Relaxed surfaces of Mo (Im-3m)

Miller indices refer to the conventional cell with roughly a = 3.1 Å. A slab's termination, or an adsorbate's site, needn't be the most stable one. Unless it was free, the lattice is the bulk crystal's, which may come from another functional.

A (110) slab (Mo4), relaxed in r2SCAN:
4
Lattice="2.7288 0 0 -0.9096 2.5727 0 0 0 21.2641" pbc="T T F"
Mo 0 0 7.377
Mo 0.91 1.286 9.51
Mo 0 0 11.754
Mo 0.91 1.286 13.887

A (110) slab with C added as an adsorbate (CMo24), relaxed in r2SCAN with the first 12 atoms held:
25
Lattice="3.6384 5.1454 0 -6.3671 2.5727 0 0 0 21.2641" pbc="T T F"
Mo 0 0 6.127
Mo -3.638 2.573 6.127
Mo -0.91 2.573 6.127
Mo 1.819 2.573 6.127
Mo -1.819 5.145 6.127
Mo 0.91 5.145 6.127
Mo -1.819 1.286 8.26
Mo 0.91 1.286 8.26
Mo -2.729 3.859 8.26
Mo 0 3.859 8.26
Mo 2.729 3.859 8.26
Mo -0.91 6.432 8.26
Mo 1.819 2.573 10.422
Mo 0 0 10.475
Mo -3.633 2.569 10.535
Mo -0.905 2.572 10.519
Mo -1.824 5.146 10.519
Mo 0.904 5.15 10.535
Mo 0.95 1.343 12.65
Mo -2.701 3.818 12.639
Mo -0.027 3.899 12.64
Mo -1.767 1.233 12.743
Mo 2.689 3.802 12.65
Mo -0.96 6.485 12.744
C -2.725 7.716 13.742

A (110) slab with O added as an adsorbate (Mo24O), relaxed in r2SCAN with the first 12 atoms held:
25
Lattice="3.6384 5.1454 0 -6.3671 2.5727 0 0 0 21.2641" pbc="T T F"
Mo 0 0 6.127
Mo -3.638 2.573 6.127
Mo -0.91 2.573 6.127
Mo 1.819 2.573 6.127
Mo -1.819 5.145 6.127
Mo 0.91 5.145 6.127
Mo -1.819 1.286 8.26
Mo 0.91 1.286 8.26
Mo -2.729 3.859 8.26
Mo 0 3.859 8.26
Mo 2.729 3.859 8.26
Mo -0.91 6.432 8.26
Mo -3.647 2.575 10.518
Mo -0.894 2.559 10.507
Mo -4.55 5.141 10.516
Mo 0.925 5.136 10.52
Mo -1.826 5.157 10.503
Mo -2.716 7.708 10.471
Mo -1.784 1.257 12.605
Mo -2.626 3.804 12.625
Mo -0.936 6.446 12.631
Mo 0.9 1.273 12.724
Mo -0.029 3.889 12.677
Mo -3.609 6.438 12.729
O 1.363 2.892 13.848

A (110) slab with O added as an adsorbate (Mo24O), relaxed in r2SCAN with the first 12 atoms held:
25
Lattice="3.6384 5.1454 0 -6.3671 2.5727 0 0 0 21.2641" pbc="T T F"
Mo 0 0 6.127
Mo -3.638 2.573 6.127
Mo -0.91 2.573 6.127
Mo 1.819 2.573 6.127
Mo -1.819 5.145 6.127
Mo 0.91 5.145 6.127
Mo -1.819 1.286 8.26
Mo 0.91 1.286 8.26
Mo -2.729 3.859 8.26
Mo 0 3.859 8.26
Mo 2.729 3.859 8.26
Mo -0.91 6.432 8.26
Mo 0 0 10.494
Mo -3.647 2.578 10.524
Mo -0.899 2.563 10.528
Mo 1.819 2.573 10.45
Mo 0.919 5.14 10.524
Mo -1.829 5.155 10.528
Mo 0.022 3.844 12.618
Mo -2.75 3.874 12.618
Mo -1.845 1.293 12.67
Mo 0.944 1.335 12.706
Mo 2.694 3.811 12.706
Mo -0.884 6.425 12.67
O 0 0 13.835
